Relaxed structures: F-43m GaP(110) on F-43m LiZnP(110)

1 cell of GaP(110) on 1 of LiZnP(110), with [1-10] along [1-10]; the film is strained by +4.7% and +4.7% in the plane and −1.9% along its normal. The learned potential PET-MAD placed the film on the substrate, for up to three pairs of terminations. DFT then relaxed up to 6 Å on each side of the interface, with the rest of the substrate held and the rest of the film rigid, and the same atoms of each slab alone.

The strained slab of F-43m GaP(110) alone (10 Ga and 10 P atoms), relaxed in r2SCAN+rVV10:
20
Lattice="4.023 0 0 0 5.6894 0 0 0 30.24" pbc="T T F"
P 4.008 4.273 6.515
Ga 1.997 5.39 7.085
P 2.002 1.55 8.526
Ga 4.016 2.918 8.474
Ga 2.006 0.067 10.429
P 4.015 4.36 10.406
P 2.003 1.536 12.296
Ga 4.014 2.922 12.296
Ga 2.002 0.077 14.179
P 4.015 4.38 14.18
P 2.003 1.536 16.064
Ga 4.014 2.922 16.063
Ga 2.002 0.077 17.947
P 4.015 4.38 17.948
P 2.007 1.514 19.837
Ga 4.018 2.91 19.813
P 4.022 4.393 21.715
Ga 2.011 0.072 21.768
Ga 4.018 2.54 23.155
P 2.008 1.426 23.725
